Relaxed surfaces of PdCuGe4Zr4P2S2 (I4/mmm)

Miller indices refer to the conventional cell with roughly a = 3.7 Å, c = 33.7 Å. A slab's termination, or an adsorbate's site, needn't be the most stable one. Unless it was free, the lattice is the bulk crystal's, which may come from another functional.

A (001) slab (1 Cu, 4 Ge, 2 P, 1 Pd, 2 S and 4 Zr atoms), relaxed in r2SCAN with the first 7 atoms held:
14
Lattice="3.7261 0 0 0 3.7261 0 0 0 30.1438" pbc="T T F"
Ge 1.863 0 11.55
Ge 0 1.863 11.55
Zr 0 0 13.826
S 1.863 1.863 14.45
P 0 0 16.694
Zr 1.863 1.863 17.09
Zr 0 0 19.38
Ge 1.863 0 7.479
Ge 0 1.863 7.479
Pd 0 0 9.441
Cu 1.863 1.863 9.767
P 1.863 1.863 19.568
Zr 1.863 1.863 21.951
S 0 0 22.4

A (001) slab (1 Cu, 4 Ge, 2 P, 1 Pd, 2 S and 4 Zr atoms), relaxed in r2SCAN with the first 10 atoms held:
14
Lattice="3.7261 0 0 0 3.7261 0 0 0 30.1438" pbc="T T F"
Ge 1.863 0 6.229
Ge 0 1.863 6.229
Pd 0 0 8.191
Cu 1.863 1.863 8.517
Ge 1.863 0 10.3
Ge 0 1.863 10.3
Zr 0 0 12.576
S 1.863 1.863 13.2
P 0 0 15.444
Zr 1.863 1.863 15.84
Zr 0 0 18.251
P 1.863 1.863 18.33
Zr 1.863 1.863 20.722
S 0 0 21.158

A (001) slab with H added as an adsorbate (2 Cu, 8 Ge, 1 H, 4 P, 2 Pd, 4 S and 8 Zr atoms), relaxed in r2SCAN with the first 20 atoms held:
29
Lattice="3.7261 3.7261 0 -3.7261 3.7261 0 0 0 30.1438" pbc="T T F"
Ge 0 1.863 6.229
Ge -1.863 3.726 6.229
Ge 1.863 3.726 6.229
Ge 0 5.589 6.229
Pd 0 0 8.191
Pd 0 3.726 8.191
Cu -1.863 1.863 8.517
Cu 1.863 1.863 8.517
Ge 0 1.863 10.3
Ge -1.863 3.726 10.3
Ge 1.863 3.726 10.3
Ge 0 5.589 10.3
Zr 0 0 12.576
Zr 0 3.726 12.576
S -1.863 1.863 13.2
S 1.863 1.863 13.2
P 0 0 15.444
P 0 3.726 15.444
Zr -1.863 1.863 15.84
Zr 1.863 1.863 15.84
Zr -0.001 0.001 18.295
P 1.862 1.863 18.331
Zr -0.001 3.725 18.295
P 1.861 5.589 18.344
Zr 1.862 5.589 20.753
Zr 1.86 1.863 20.884
S -0.001 3.726 21.071
S 3.725 3.726 21.071
H 1.862 1.863 22.772

A (001) slab with CO added as an adsorbate (1 C, 2 Cu, 8 Ge, 1 O, 4 P, 2 Pd, 4 S and 8 Zr atoms), relaxed in r2SCAN with the first 20 atoms held:
30
Lattice="3.7261 3.7261 0 -3.7261 3.7261 0 0 0 30.1438" pbc="T T F"
Ge 0 1.863 6.229
Ge -1.863 3.726 6.229
Ge 1.863 3.726 6.229
Ge 0 5.589 6.229
Pd 0 0 8.191
Pd 0 3.726 8.191
Cu -1.863 1.863 8.517
Cu 1.863 1.863 8.517
Ge 0 1.863 10.3
Ge -1.863 3.726 10.3
Ge 1.863 3.726 10.3
Ge 0 5.589 10.3
Zr 0 0 12.576
Zr 0 3.726 12.576
S -1.863 1.863 13.2
S 1.863 1.863 13.2
P 0 0 15.444
P 0 3.726 15.444
Zr -1.863 1.863 15.84
Zr 1.863 1.863 15.84
P 1.861 1.864 18.349
Zr -0.021 3.712 18.309
Zr 3.705 3.742 18.307
P 1.834 5.59 18.347
Zr 1.545 5.593 20.844
Zr -1.518 5.592 20.892
S 0 0.29 20.963
S 0 3.443 20.967
C -0.133 5.594 22.615
O 0.921 5.596 23.18

A (001) slab with CO added as an adsorbate (1 C, 2 Cu, 8 Ge, 1 O, 4 P, 2 Pd, 4 S and 8 Zr atoms), relaxed in r2SCAN with the first 20 atoms held:
30
Lattice="3.7261 3.7261 0 -3.7261 3.7261 0 0 0 30.1438" pbc="T T F"
Ge 0 1.863 6.229
Ge -1.863 3.726 6.229
Ge 1.863 3.726 6.229
Ge 0 5.589 6.229
Pd 0 0 8.191
Pd 0 3.726 8.191
Cu -1.863 1.863 8.517
Cu 1.863 1.863 8.517
Ge 0 1.863 10.3
Ge -1.863 3.726 10.3
Ge 1.863 3.726 10.3
Ge 0 5.589 10.3
Zr 0 0 12.576
Zr 0 3.726 12.576
S -1.863 1.863 13.2
S 1.863 1.863 13.2
P 0 0 15.444
P 0 3.726 15.444
Zr -1.863 1.863 15.84
Zr 1.863 1.863 15.84
Zr 0 0 18.322
P -1.863 1.863 18.33
P 1.863 1.863 18.313
Zr 0 3.726 18.322
Zr -1.863 1.862 20.718
Zr -1.861 5.589 20.831
S 0.001 0 21.09
S 0.001 3.725 21.09
C -1.857 5.585 23.14
O -1.854 5.58 24.28

A (001) slab (2 Cu, 8 Ge, 4 P, 2 Pd, 4 S and 8 Zr atoms), relaxed in r2SCAN with the first 20 atoms held:
28
Lattice="3.7261 3.7261 0 -3.7261 3.7261 0 0 0 30.1438" pbc="T T F"
Ge 0 1.863 6.229
Ge -1.863 3.726 6.229
Ge 1.863 3.726 6.229
Ge 0 5.589 6.229
Pd 0 0 8.191
Pd 0 3.726 8.191
Cu -1.863 1.863 8.517
Cu 1.863 1.863 8.517
Ge 0 1.863 10.3
Ge -1.863 3.726 10.3
Ge 1.863 3.726 10.3
Ge 0 5.589 10.3
Zr 0 0 12.576
Zr 0 3.726 12.576
S -1.863 1.863 13.2
S 1.863 1.863 13.2
P 0 0 15.444
P 0 3.726 15.444
Zr -1.863 1.863 15.84
Zr 1.863 1.863 15.84
Zr 0 0 18.232
Zr 0 3.726 18.232
P -1.863 1.863 18.33
P -1.862 5.589 18.33
Zr -1.86 1.863 20.715
Zr 1.861 1.863 20.716
S 0.001 3.728 21.196
S 0.001 7.45 21.195
